Relaxed surfaces of CdTeAlSb (Pmn21)

Miller indices refer to the conventional cell with roughly a = 4.4 Å, b = 8.8 Å, c = 6.2 Å. A slab's termination, or an adsorbate's site, needn't be the most stable one. Unless it was free, the lattice is the bulk crystal's, which may come from another functional.

A (010) slab (6 Al, 6 Cd, 6 Sb and 6 Te atoms), relaxed in r2SCAN+rVV10 with the first 8 atoms held:
24
Lattice="4.3815 0 0 0 6.2735 0 0 0 38.6853" pbc="T T F"
Te 2.191 4.506 16.055
Cd 0 6.247 16.224
Al 2.191 3.167 18.311
Sb 0 1.702 18.352
Sb 2.191 4.839 20.334
Al 0 0.03 20.374
Cd 2.191 3.11 22.462
Te 0 1.369 22.63
Te 2.191 4.377 6.822
Cd 0 5.907 7.634
Al 2.191 3.234 9.2
Sb 0 1.743 9.379
Sb 2.191 4.85 11.332
Al 0 0.079 11.446
Cd 2.191 3.16 13.516
Te 0 1.384 13.738
Te 2.191 4.521 24.948
Cd 0 0.023 25.17
Al 2.191 3.216 27.239
Sb 0 1.713 27.354
Sb 2.191 4.879 29.306
Al 0 0.098 29.486
Cd 2.191 2.77 31.051
Te 0 1.24 31.864
